Relaxed structures from a DFT study of Zn at the coincidence interface of Rh(111) with β-Si3N4(0001)

They can include metastable forms and reference structures, such as a clean host or a free molecule. Learned potentials proposed many of the starting structures, and made any amorphous part.

A periodic cell (N96Rh124Si72Zn), relaxed in r2SCAN with the first 67 atoms held:
293
Lattice="13.4368 0 0 -6.7184 11.6366 0 0 0 22.7301" pbc="T T T"
Rh 10.272 2.327 1.402
Rh 6.217 4.758 1.366
Rh -0.51 6.887 1.366
Rh 3.595 9.337 1.402
Rh -5.709 11.634 1.366
Rh -0.433 11.614 1.402
Rh -0.466 2.345 1.535
Rh 4.921 2.306 1.535
Rh 8.904 4.659 1.485
Rh 2.261 6.991 1.535
Rh -1.768 9.264 1.485
Rh 6.298 9.356 1.485
Rh 11.728 0.051 1.618
Rh 7.529 2.377 1.618
Rh 0.896 9.215 1.618
Rh 3.647 0.031 1.661
Rh 8.957 0.002 1.681
Rh 2.267 2.318 1.717
Rh -1.8 4.586 1.661
Rh 0.871 4.637 1.717
Rh 3.578 4.687 1.717
Rh -3.114 6.835 1.651
Rh 4.869 7.025 1.661
Rh 7.474 7.039 1.651
Rh -4.362 9.404 1.651
N 11.208 1.064 20.898
N 2.041 1.397 20.892
N 6.912 1.42 20.898
N 4.489 4.951 20.892
N 0.186 5.294 20.892
N 8.804 5.269 20.897
N -2.246 8.872 20.897
N 6.876 9.138 20.897
N 2.033 9.158 20.898
Si 5.164 1.6 20.961
Si -1.199 2.488 20.961
Si 9.484 3.67 20.998
Si -1.53 5.523 21.014
Si 5.545 6.323 21.014
Si 2.751 7.554 20.961
Si 5.152 9.348 20.998
Si -1.201 10.26 20.998
Si -4.018 11.432 21.014
N -2.229 3.908 21.07
N 4.496 7.736 21.07
N -2.269 11.634 21.07
N 2.239 3.881 22.198
N 8.957 0.002 22.286
Si 10.708 0.246 22.33
Si 7.87 1.396 22.33
Si 1.521 2.25 22.301
N -0.155 2.424 22.279
N 4.697 2.535 22.279
Si 4.01 4.075 22.301
Si 1.185 5.318 22.301
N 2.175 6.682 22.279
N -4.48 7.76 22.282
Si 1.574 10 22.33
N 9.006 2.753 22.417
Si 8.342 6.039 22.371
N 6.59 6.101 22.415
N -1.86 6.539 22.415
Si -2.683 8.087 22.371
Si 7.775 9.152 22.371
N 4.597 10.22 22.417
N -0.169 10.305 22.417
N -4.733 10.638 22.415
Rh 6.288 1.532 3.69
Rh 11.615 1.552 3.687
Rh 8.924 6.182 3.75
Rh -3.102 8.507 3.742
Rh 2.249 8.557 3.692
Rh 7.609 8.573 3.749
Rh 0.875 1.534 3.761
Rh 3.626 1.549 3.828
Rh 8.954 1.565 3.796
Rh -0.471 3.839 3.828
Rh 4.944 3.877 3.767
Rh 7.601 3.887 3.806
Rh 10.295 3.858 3.803
Rh -1.78 6.189 3.79
Rh 0.882 6.224 3.761
Rh 3.558 6.247 3.826
Rh 6.251 6.201 3.793
Rh -0.452 8.52 3.811
Rh 4.909 8.548 3.797
Rh -4.471 10.879 3.797
Rh -1.776 10.867 3.806
Rh 0.882 10.854 3.8
Rh 3.592 10.857 3.801
Rh 6.284 10.865 3.809
Rh 2.239 3.873 3.88
Rh -0.431 5.436 5.949
Rh -4.48 7.759 5.882
Rh 2.223 0.78 5.967
Rh 4.952 0.78 5.979
Rh 7.621 0.788 5.959
Rh 10.309 0.767 5.95
Rh 12.97 0.782 5.977
Rh 0.875 3.102 6.019
Rh 3.589 3.071 6.027
Rh 6.274 3.086 5.988
Rh 8.963 3.114 5.993
Rh 11.64 3.077 5.99
Rh 2.253 5.446 6.013
Rh 4.921 5.407 5.954
Rh 7.604 5.426 5.959
Rh 10.293 5.435 5.964
Rh -1.785 7.753 5.97
Rh 0.902 7.77 5.982
Rh 3.561 7.774 5.988
Rh 6.274 7.765 5.96
Rh -5.817 10.097 5.975
Rh -3.136 10.075 5.965
Rh -0.466 10.086 6.004
Rh 2.22 10.084 5.957
Rh 4.93 10.074 5.991
Rh 0.853 0.011 8.13
Rh 8.972 0.002 8.134
Zn 3.566 0.056 8.108
Rh 6.282 4.643 8.136
Rh -1.757 4.667 8.097
Rh 4.915 6.947 8.097
Rh -3.178 7.005 8.13
Rh -0.426 6.989 8.138
Rh 7.645 7.001 8.129
Rh -4.488 9.256 8.13
Rh 6.287 0.047 8.162
Rh 2.224 2.338 8.175
Rh 10.335 2.31 8.157
Rh 7.647 2.37 8.191
Rh 3.591 4.645 8.165
Rh 0.893 4.678 8.165
Rh 8.996 4.673 8.178
Rh -1.821 9.329 8.18
Rh 0.834 9.319 8.206
Rh 3.542 9.287 8.159
Rh 6.265 9.273 8.182
Rh 4.924 11.586 8.186
Rh -0.428 2.32 8.27
Rh 4.935 2.355 8.273
Rh 2.228 6.971 8.271
Rh 6.339 6.207 10.187
Rh -1.826 6.265 10.183
Rh -4.511 10.822 10.169
Rh 9.001 1.556 10.325
Rh 10.469 3.844 10.294
Rh 2.241 3.884 10.302
Rh 4.811 8.406 10.297
Rh 3.565 10.811 10.339
Rh 0.872 10.898 10.335
Rh -1.857 11.023 10.274
Rh 11.634 1.407 10.362
Rh 6.396 1.62 10.361
Rh -3.16 8.577 10.447
Rh 2.109 8.603 10.365
Rh 6.259 10.785 10.426
Rh 0.93 1.472 10.504
Rh 3.539 1.707 10.515
Rh -0.299 3.832 10.51
Rh 7.683 3.914 10.452
Rh 4.981 3.954 10.508
Rh 3.468 6.101 10.519
Rh 0.808 6.214 10.513
Rh 8.989 6.211 10.46
Rh 7.587 8.505 10.47
Rh -0.522 8.579 10.477
N 2.073 1.363 12.278
Si 9.307 3.693 12.326
N 4.493 5 12.278
N 0.142 5.27 12.277
N 8.636 5.28 12.285
Si -1.581 5.553 12.313
Si 5.601 6.35 12.317
N -2.157 8.718 12.273
N 6.97 9.265 12.293
Si 5.264 9.487 12.326
Si -1.132 10.107 12.316
Si -4.03 11.366 12.306
N 11.237 1.21 12.389
N 6.767 1.357 12.389
Si 5.077 1.557 12.365
Si -1.191 2.579 12.366
N 11.076 3.946 12.382
Si 2.828 7.501 12.371
N 4.596 7.827 12.383
N 2.151 9.061 12.39
N -2.249 11.501 12.367
N 8.958 0.001 13.613
N 2.239 3.878 13.582
Si 10.699 0.244 13.675
Si 7.875 1.385 13.675
Si 1.558 2.276 13.674
Si 3.965 4.091 13.675
Si 1.192 5.267 13.676
Si 8.236 6.17 13.71
N -4.473 7.758 13.66
Si -2.734 7.927 13.703
Si 7.944 9.177 13.713
Si 1.579 10.009 13.675
N -0.172 10.157 13.747
N -0.174 2.51 13.769
N 4.633 2.476 13.767
N 8.873 2.831 13.752
N -2.034 6.349 13.78
N 6.517 6.348 13.784
N 2.256 6.654 13.771
N 4.733 10.294 13.753
N -4.481 10.577 13.78
N 2.008 1.417 15.148
N 4.486 4.911 15.149
N 0.222 5.309 15.149
N 4.49 0.001 15.151
N 11.197 1.044 15.168
N 6.934 1.419 15.168
Si 5.192 1.614 15.183
Si -1.2 2.455 15.184
Si 9.433 3.686 15.175
N 11.189 3.87 15.153
N 8.725 5.298 15.161
Si -1.53 5.477 15.192
Si 5.507 6.345 15.194
Si 2.723 7.571 15.185
N 4.473 7.769 15.154
N -2.229 8.787 15.156
N 2.02 9.176 15.167
N 6.943 9.189 15.163
Si 5.194 9.382 15.175
Si -1.19 10.209 15.171
Si -3.979 11.453 15.19
N 8.957 0.001 16.59
Si 10.704 0.193 16.598
Si 7.917 1.417 16.598
Si 1.53 2.269 16.593
N -0.221 2.444 16.62
N 4.713 2.468 16.62
N 8.94 2.852 16.624
N 2.239 3.88 16.577
Si 3.988 4.071 16.593
Si 1.198 5.299 16.594
Si 8.248 6.15 16.605
N -2.005 6.343 16.631
N 6.494 6.324 16.633
N 2.224 6.728 16.621
N -4.479 7.759 16.602
Si -2.73 7.949 16.602
Si 7.919 9.178 16.606
Si 1.532 10.03 16.597
N -0.222 10.198 16.622
N 4.716 10.227 16.624
N -4.489 10.61 16.631
N 11.211 1.028 18.045
N 2 1.41 18.039
N 6.942 1.44 18.045
N 4.497 4.909 18.039
N 0.218 5.322 18.04
N 8.722 5.291 18.049
N -2.224 8.79 18.047
N 2 9.173 18.045
N 6.937 9.197 18.049
N 4.477 0 18.085
Si 5.188 1.609 18.061
Si -1.202 2.462 18.061
Si 9.45 3.689 18.073
N -2.241 3.883 18.085
Si -1.534 5.494 18.084
Si 5.523 6.34 18.085
Si 2.73 7.569 18.062
N 4.48 7.759 18.086
Si 5.186 9.368 18.073
Si -1.2 10.221 18.071
Si -3.991 11.443 18.084
N 8.957 0.002 19.508
Si 10.706 0.184 19.48
Si 7.924 1.425 19.48
Si 1.523 2.269 19.475
N -0.226 2.453 19.494
N 4.708 2.46 19.494
N 8.961 2.845 19.523
N 2.239 3.88 19.489
Si 3.992 4.067 19.476
Si 1.2 5.306 19.476
Si 8.258 6.146 19.492
N 6.508 6.319 19.533
N -2.008 6.359 19.532
N 2.234 6.729 19.494
N -4.48 7.76 19.513
Si -2.732 7.961 19.491
Si 7.909 9.172 19.492
Si 1.522 10.032 19.48
N -0.226 10.22 19.523
N 4.699 10.213 19.523
N -4.502 10.601 19.532

A periodic cell (N96Rh124Si72Zn), relaxed in r2SCAN with the first 67 atoms held:
293
Lattice="13.4368 0 0 -6.7184 11.6366 0 0 0 22.7301" pbc="T T T"
Rh 10.272 2.327 1.402
Rh 6.217 4.758 1.366
Rh -0.51 6.887 1.366
Rh 3.595 9.337 1.402
Rh -5.709 11.634 1.366
Rh -0.433 11.614 1.402
Rh -0.466 2.345 1.535
Rh 4.921 2.306 1.535
Rh 8.904 4.659 1.485
Rh 2.261 6.991 1.535
Rh -1.768 9.264 1.485
Rh 6.298 9.356 1.485
Rh 11.728 0.051 1.618
Rh 7.529 2.377 1.618
Rh 0.896 9.215 1.618
Rh 3.647 0.031 1.661
Rh 8.957 0.002 1.681
Rh 2.267 2.318 1.717
Rh -1.8 4.586 1.661
Rh 0.871 4.637 1.717
Rh 3.578 4.687 1.717
Rh -3.114 6.835 1.651
Rh 4.869 7.025 1.661
Rh 7.474 7.039 1.651
Rh -4.362 9.404 1.651
N 11.208 1.064 20.898
N 2.041 1.397 20.892
N 6.912 1.42 20.898
N 4.489 4.951 20.892
N 0.186 5.294 20.892
N 8.804 5.269 20.897
N -2.246 8.872 20.897
N 6.876 9.138 20.897
N 2.033 9.158 20.898
Si 5.164 1.6 20.961
Si -1.199 2.488 20.961
Si 9.484 3.67 20.998
Si -1.53 5.523 21.014
Si 5.545 6.323 21.014
Si 2.751 7.554 20.961
Si 5.152 9.348 20.998
Si -1.201 10.26 20.998
Si -4.018 11.432 21.014
N -2.229 3.908 21.07
N 4.496 7.736 21.07
N -2.269 11.634 21.07
N 2.239 3.881 22.198
N 8.957 0.002 22.286
Si 10.708 0.246 22.33
Si 7.87 1.396 22.33
Si 1.521 2.25 22.301
N -0.155 2.424 22.279
N 4.697 2.535 22.279
Si 4.01 4.075 22.301
Si 1.185 5.318 22.301
N 2.175 6.682 22.279
N -4.48 7.76 22.282
Si 1.574 10 22.33
N 9.006 2.753 22.417
Si 8.342 6.039 22.371
N 6.59 6.101 22.415
N -1.86 6.539 22.415
Si -2.683 8.087 22.371
Si 7.775 9.152 22.371
N 4.597 10.22 22.417
N -0.169 10.305 22.417
N -4.733 10.638 22.415
Rh 6.283 1.534 3.693
Rh 11.619 1.551 3.691
Rh -3.103 8.519 3.748
Rh 2.249 8.557 3.692
Rh 7.608 8.571 3.748
Rh 0.886 1.535 3.765
Rh 3.626 1.558 3.826
Rh 8.955 1.564 3.797
Rh -0.479 3.842 3.82
Rh 4.96 3.885 3.755
Rh 7.605 3.89 3.805
Rh 10.293 3.858 3.803
Rh -1.783 6.196 3.793
Rh 0.882 6.224 3.763
Rh 3.558 6.244 3.83
Rh 6.254 6.208 3.795
Rh 8.928 6.186 3.75
Rh -0.451 8.521 3.809
Rh 4.908 8.55 3.798
Rh -4.474 10.879 3.791
Rh -1.774 10.87 3.804
Rh 0.883 10.854 3.797
Rh 3.592 10.858 3.802
Rh 6.282 10.867 3.812
Rh 2.241 3.877 3.877
Rh 2.225 0.786 5.947
Rh 8.956 7.759 5.883
Rh 4.945 0.789 5.991
Rh 7.618 0.789 5.955
Rh 10.31 0.764 5.957
Rh 12.98 0.78 5.985
Rh 0.882 3.102 6.019
Rh 3.59 3.09 6.007
Rh 6.276 3.087 5.983
Rh 8.964 3.114 5.987
Rh 11.642 3.075 5.995
Rh -0.429 5.434 5.955
Rh 2.253 5.437 6.021
Rh 4.925 5.41 5.954
Rh 7.602 5.426 5.966
Rh 10.296 5.429 5.965
Rh -1.787 7.751 5.963
Rh 0.904 7.765 5.98
Rh 3.561 7.772 5.989
Rh 6.275 7.766 5.96
Rh -5.82 10.093 5.972
Rh -3.134 10.077 5.968
Rh -0.46 10.087 5.992
Rh 2.222 10.08 5.957
Rh 4.93 10.075 5.995
Rh 0.871 0.011 8.14
Rh 3.559 0.024 8.098
Rh 6.271 4.626 8.133
Rh -1.751 4.664 8.098
Rh 4.922 6.95 8.098
Rh -3.18 7 8.132
Rh -0.44 7.003 8.136
Rh 7.654 7.005 8.129
Rh -4.479 9.268 8.133
Rh 2.237 11.633 8.136
Rh 6.27 0.043 8.158
Zn 2.213 2.306 8.206
Rh 10.321 2.304 8.159
Rh 7.662 2.368 8.194
Rh 3.592 4.641 8.171
Rh 0.901 4.66 8.172
Rh 8.991 4.673 8.18
Rh -1.819 9.316 8.179
Rh 0.839 9.315 8.194
Rh 3.54 9.286 8.159
Rh 6.258 9.258 8.184
Rh 4.945 11.583 8.197
Rh -0.447 2.321 8.264
Rh 4.928 2.343 8.262
Rh 2.224 6.966 8.273
Rh 6.336 6.197 10.181
Rh -1.829 6.264 10.184
Rh -4.517 10.811 10.18
Rh 9.003 1.553 10.337
Rh 10.471 3.839 10.295
Rh 2.237 3.87 10.296
Rh 4.805 8.399 10.3
Rh 3.565 10.809 10.33
Rh 0.862 10.896 10.324
Rh -1.841 11.021 10.295
Rh 11.632 1.399 10.36
Rh 6.401 1.617 10.362
Rh 2.11 8.601 10.366
Rh 0.917 1.467 10.516
Rh 3.534 1.692 10.481
Rh -0.296 3.828 10.512
Rh 4.968 3.938 10.504
Rh 7.681 3.913 10.456
Rh 3.461 6.095 10.523
Rh 0.803 6.211 10.503
Rh 8.987 6.209 10.461
Rh 7.593 8.497 10.468
Rh -3.157 8.559 10.469
Rh -0.517 8.573 10.454
Rh 6.264 10.773 10.454
N 2.082 1.373 12.287
Si 9.311 3.69 12.327
N 4.49 4.995 12.275
N 0.142 5.269 12.276
N 8.638 5.276 12.286
Si -1.581 5.551 12.315
Si 5.599 6.344 12.312
N -2.174 8.719 12.29
N 6.968 9.28 12.286
Si 5.256 9.483 12.329
Si -1.139 10.096 12.329
Si -4.027 11.379 12.316
N 11.241 1.205 12.39
N 6.768 1.364 12.39
Si 5.078 1.56 12.357
Si -1.184 2.572 12.367
N 11.08 3.941 12.381
Si 2.828 7.499 12.372
N 4.597 7.823 12.385
N 2.152 9.061 12.39
N -2.243 11.501 12.377
N 8.957 0 13.614
N 2.238 3.879 13.591
Si 10.698 0.243 13.677
Si 7.875 1.386 13.676
Si 1.56 2.277 13.681
Si 3.963 4.09 13.675
Si 1.191 5.267 13.677
Si 8.232 6.167 13.71
N 8.955 7.758 13.663
Si -2.743 7.924 13.713
Si 7.942 9.182 13.711
Si 1.578 10.008 13.676
N -0.173 2.509 13.774
N 4.631 2.474 13.762
N 8.875 2.829 13.754
N -2.038 6.346 13.782
N 6.513 6.343 13.781
N 2.255 6.654 13.771
N -0.172 10.151 13.753
N 4.729 10.291 13.755
N -4.482 10.58 13.783
N 4.485 4.909 15.148
N 4.489 -0.001 15.153
N 11.197 1.043 15.169
N 2.008 1.418 15.154
N 6.932 1.419 15.167
Si 5.191 1.613 15.18
Si -1.201 2.454 15.186
Si 9.432 3.686 15.176
N 11.189 3.869 15.155
N 0.221 5.31 15.15
N 8.723 5.297 15.161
Si -1.531 5.476 15.194
Si 5.506 6.343 15.193
Si 2.722 7.57 15.186
N 4.472 7.767 15.154
N -2.233 8.786 15.162
N 2.021 9.175 15.168
N 6.941 9.19 15.161
Si 5.191 9.381 15.177
Si -1.193 10.206 15.176
Si -3.98 11.453 15.194
N 8.956 0.001 16.591
Si 10.702 0.193 16.599
Si 7.916 1.417 16.598
Si 1.529 2.269 16.596
N -0.222 2.443 16.623
N 4.712 2.467 16.618
N 8.939 2.851 16.625
N 2.238 3.88 16.58
Si 3.987 4.07 16.593
Si 1.197 5.298 16.594
Si 8.246 6.149 16.606
N -2.007 6.341 16.633
N 6.492 6.324 16.632
N 2.224 6.728 16.622
N 8.956 7.758 16.603
Si -2.732 7.948 16.607
Si 7.918 9.177 16.606
Si 1.531 10.029 16.598
N -0.222 10.197 16.625
N 4.715 10.226 16.625
N -4.491 10.609 16.634
N 11.21 1.027 18.046
N 2 1.409 18.042
N 6.941 1.44 18.045
N 4.497 4.908 18.039
N 0.217 5.322 18.041
N 8.721 5.29 18.049
N -2.225 8.789 18.049
N 2 9.173 18.045
N 6.936 9.197 18.049
N 4.476 -0.001 18.085
Si 5.187 1.609 18.06
Si -1.203 2.461 18.063
Si 9.449 3.688 18.073
N -2.242 3.882 18.087
Si -1.534 5.494 18.086
Si 5.522 6.34 18.085
Si 2.73 7.569 18.062
N 4.48 7.758 18.086
Si 5.185 9.367 18.074
Si -1.201 10.22 18.073
Si -3.992 11.442 18.086
N 8.957 0.001 19.508
Si 10.706 0.184 19.481
Si 7.924 1.425 19.48
Si 1.523 2.269 19.477
N -0.226 2.453 19.494
N 4.708 2.459 19.493
N 8.961 2.845 19.524
N 2.239 3.88 19.49
Si 3.992 4.066 19.476
Si 1.2 5.305 19.476
Si 8.257 6.145 19.492
N 6.507 6.319 19.532
N -2.008 6.358 19.533
N 2.234 6.729 19.494
N -4.48 7.759 19.513
Si -2.733 7.96 19.493
Si 7.909 9.171 19.492
Si 1.522 10.032 19.48
N -0.226 10.22 19.523
N 4.698 10.213 19.524
N -4.503 10.6 19.533

A periodic cell (N96Rh124Si72Zn), relaxed in r2SCAN with the first 67 atoms held:
293
Lattice="13.4368 0 0 -6.7184 11.6366 0 0 0 22.7301" pbc="T T T"
Rh 10.272 2.327 1.402
Rh 6.217 4.758 1.366
Rh -0.51 6.887 1.366
Rh 3.595 9.337 1.402
Rh -5.709 11.634 1.366
Rh -0.433 11.614 1.402
Rh -0.466 2.345 1.535
Rh 4.921 2.306 1.535
Rh 8.904 4.659 1.485
Rh 2.261 6.991 1.535
Rh -1.768 9.264 1.485
Rh 6.298 9.356 1.485
Rh 11.728 0.051 1.618
Rh 7.529 2.377 1.618
Rh 0.896 9.215 1.618
Rh 3.647 0.031 1.661
Rh 8.957 0.002 1.681
Rh 2.267 2.318 1.717
Rh -1.8 4.586 1.661
Rh 0.871 4.637 1.717
Rh 3.578 4.687 1.717
Rh -3.114 6.835 1.651
Rh 4.869 7.025 1.661
Rh 7.474 7.039 1.651
Rh -4.362 9.404 1.651
N 11.208 1.064 20.898
N 2.041 1.397 20.892
N 6.912 1.42 20.898
N 4.489 4.951 20.892
N 0.186 5.294 20.892
N 8.804 5.269 20.897
N -2.246 8.872 20.897
N 6.876 9.138 20.897
N 2.033 9.158 20.898
Si 5.164 1.6 20.961
Si -1.199 2.488 20.961
Si 9.484 3.67 20.998
Si -1.53 5.523 21.014
Si 5.545 6.323 21.014
Si 2.751 7.554 20.961
Si 5.152 9.348 20.998
Si -1.201 10.26 20.998
Si -4.018 11.432 21.014
N -2.229 3.908 21.07
N 4.496 7.736 21.07
N -2.269 11.634 21.07
N 2.239 3.881 22.198
N 8.957 0.002 22.286
Si 10.708 0.246 22.33
Si 7.87 1.396 22.33
Si 1.521 2.25 22.301
N -0.155 2.424 22.279
N 4.697 2.535 22.279
Si 4.01 4.075 22.301
Si 1.185 5.318 22.301
N 2.175 6.682 22.279
N -4.48 7.76 22.282
Si 1.574 10 22.33
N 9.006 2.753 22.417
Si 8.342 6.039 22.371
N 6.59 6.101 22.415
N -1.86 6.539 22.415
Si -2.683 8.087 22.371
Si 7.775 9.152 22.371
N 4.597 10.22 22.417
N -0.169 10.305 22.417
N -4.733 10.638 22.415
Rh 6.286 1.534 3.692
Rh 11.617 1.55 3.686
Rh -3.106 8.523 3.743
Rh 2.254 8.561 3.688
Rh 0.883 1.53 3.761
Rh 3.629 1.555 3.825
Rh 8.955 1.566 3.796
Rh -0.471 3.826 3.82
Rh 4.949 3.881 3.765
Rh 7.603 3.89 3.806
Rh 10.299 3.862 3.804
Rh -1.778 6.198 3.797
Rh 0.88 6.228 3.762
Rh 3.556 6.247 3.826
Rh 6.252 6.205 3.791
Rh 8.929 6.186 3.751
Rh -0.451 8.52 3.812
Rh 4.909 8.553 3.795
Rh 7.609 8.573 3.751
Rh -4.471 10.879 3.793
Rh -1.772 10.87 3.809
Rh 0.883 10.853 3.801
Rh 3.593 10.86 3.802
Rh 6.284 10.865 3.809
Rh 2.238 3.88 3.878
Rh 2.223 0.792 5.947
Rh 10.311 0.769 5.949
Rh -0.431 5.429 5.946
Rh -4.478 7.765 5.881
Rh 4.956 0.789 5.986
Rh 7.622 0.789 5.956
Rh 12.975 0.784 5.977
Rh 0.875 3.11 6.019
Rh 3.591 3.088 6.016
Rh 6.277 3.091 5.985
Rh 8.965 3.118 5.992
Rh 11.643 3.079 5.989
Rh -3.139 5.434 5.969
Rh 4.921 5.415 5.952
Rh 7.606 5.432 5.965
Rh 2.244 5.454 6.019
Rh -1.787 7.752 5.973
Rh 0.896 7.768 5.979
Rh 3.562 7.778 5.988
Rh 6.272 7.771 5.953
Rh -5.817 10.097 5.97
Rh -3.132 10.082 5.972
Rh -0.462 10.081 6.005
Rh 2.22 10.083 5.963
Rh 4.929 10.078 5.992
Rh 0.874 0.013 8.131
Rh 3.551 0.043 8.102
Rh 8.97 0.018 8.133
Rh 6.276 4.634 8.136
Rh -1.753 4.676 8.094
Rh -3.186 7.009 8.123
Zn -0.397 7.011 8.139
Rh 4.934 6.95 8.094
Rh 7.641 7.013 8.126
Rh -4.477 9.268 8.136
Rh 6.276 0.05 8.162
Rh 2.234 2.32 8.17
Rh 10.334 2.305 8.157
Rh 7.652 2.38 8.198
Rh 0.907 4.675 8.167
Rh 3.592 4.651 8.162
Rh 8.993 4.682 8.184
Rh -1.827 9.341 8.185
Rh 0.84 9.326 8.208
Rh 3.546 9.294 8.153
Rh 6.267 9.281 8.179
Rh 4.951 11.592 8.188
Rh -0.426 2.33 8.268
Rh 4.928 2.35 8.274
Rh 2.249 6.978 8.263
Rh 6.339 6.209 10.185
Rh -1.8 6.286 10.184
Rh -4.516 10.813 10.181
Rh 9.007 1.568 10.336
Rh 2.253 3.886 10.3
Rh 10.469 3.852 10.287
Rh 4.816 8.416 10.293
Rh 3.569 10.824 10.325
Rh 0.877 10.915 10.329
Rh -1.838 11.034 10.299
Rh 11.64 1.418 10.361
Rh 6.401 1.628 10.367
Rh 8.98 6.218 10.447
Rh -0.503 8.583 10.442
Rh 2.12 8.614 10.356
Rh 6.266 10.793 10.44
Rh 0.934 1.48 10.512
Rh 3.552 1.709 10.52
Rh -0.296 3.858 10.505
Rh 7.689 3.927 10.472
Rh 4.981 3.951 10.511
Rh 3.488 6.105 10.503
Rh 0.835 6.219 10.524
Rh 7.597 8.511 10.471
Rh -3.148 8.554 10.462
N 2.081 1.362 12.28
Si 9.314 3.686 12.327
N 4.497 4.991 12.28
N 0.141 5.277 12.276
N 8.629 5.269 12.279
Si -1.581 5.56 12.308
Si 5.596 6.345 12.315
N -2.193 8.716 12.296
N 6.97 9.268 12.292
Si 5.262 9.484 12.326
Si -1.144 10.078 12.322
Si -4.021 11.363 12.317
N 11.231 1.216 12.388
N 6.77 1.363 12.391
Si 5.079 1.549 12.373
Si -1.188 2.581 12.362
N 11.08 3.951 12.374
Si 2.823 7.497 12.363
N 4.593 7.824 12.378
N 2.148 9.059 12.386
N -2.241 11.492 12.387
N 2.238 3.877 13.583
N 2.238 11.634 13.613
Si 10.697 0.243 13.673
Si 7.876 1.383 13.677
Si 1.559 2.275 13.676
Si 3.965 4.087 13.677
Si 1.191 5.266 13.675
Si 8.227 6.159 13.708
N 8.95 7.749 13.668
Si -2.75 7.921 13.716
Si 7.941 9.174 13.716
Si 1.577 10.005 13.673
N -0.174 10.143 13.746
N -0.174 2.508 13.767
N 4.631 2.471 13.772
N 8.878 2.826 13.754
N -2.041 6.345 13.78
N 6.511 6.343 13.782
N 2.257 6.652 13.767
N 4.732 10.293 13.751
N -4.484 10.574 13.785
N 0.221 5.308 15.148
N 11.197 1.042 15.166
N 2.007 1.415 15.15
N 6.933 1.417 15.169
Si 5.192 1.61 15.187
Si -1.201 2.453 15.182
Si 9.433 3.683 15.176
N 11.19 3.867 15.153
N 4.484 4.908 15.15
N 8.721 5.292 15.16
Si -1.532 5.475 15.191
Si 5.505 6.342 15.193
Si 2.723 7.568 15.183
N 4.472 7.767 15.152
N -2.235 8.784 15.163
N 2.021 9.174 15.166
N 6.94 9.188 15.165
Si 5.191 9.381 15.175
Si -1.193 10.202 15.172
Si -3.98 11.45 15.194
N -2.229 11.633 15.155
N 8.957 -0.001 16.59
Si 10.703 0.192 16.597
Si 7.917 1.415 16.599
Si 1.529 2.267 16.594
N -0.222 2.442 16.619
N 4.712 2.466 16.622
N 8.94 2.849 16.625
N 2.238 3.878 16.578
Si 3.987 4.069 16.594
Si 1.197 5.298 16.593
Si 8.246 6.147 16.605
N -2.007 6.34 16.631
N 6.492 6.322 16.632
N 2.224 6.727 16.62
N 8.956 7.756 16.605
Si -2.732 7.946 16.607
Si 7.917 9.176 16.608
Si 1.531 10.027 16.596
N -0.222 10.195 16.622
N 4.715 10.226 16.624
N -4.491 10.608 16.634
N 11.211 1.026 18.044
N 2 1.409 18.04
N 6.941 1.439 18.046
N 4.496 4.908 18.04
N 0.218 5.321 18.039
N 8.721 5.289 18.048
N -2.224 8.788 18.049
N 2 9.172 18.044
Si 5.187 1.608 18.063
Si -1.203 2.46 18.061
Si 9.449 3.687 18.073
N -2.241 3.881 18.086
Si -1.534 5.493 18.085
Si 5.522 6.339 18.085
Si 2.73 7.568 18.061
N 4.48 7.757 18.085
N 6.936 9.196 18.05
Si 5.185 9.367 18.073
Si -1.201 10.219 18.072
Si -3.992 11.442 18.086
N -2.242 11.635 18.086
N 8.957 0.001 19.508
Si 10.706 0.184 19.48
Si 7.925 1.424 19.481
Si 1.523 2.268 19.476
N -0.226 2.452 19.493
N 4.707 2.459 19.494
N 8.961 2.844 19.524
N 2.238 3.88 19.49
Si 3.992 4.066 19.476
Si 1.2 5.305 19.476
Si 8.257 6.145 19.492
N 6.507 6.318 19.532
N -2.008 6.358 19.532
N 2.234 6.729 19.494
N -4.48 7.759 19.514
Si -2.733 7.959 19.493
Si 7.909 9.171 19.493
Si 1.522 10.031 19.48
N -0.226 10.219 19.523
N 4.698 10.212 19.523
N -4.503 10.6 19.533
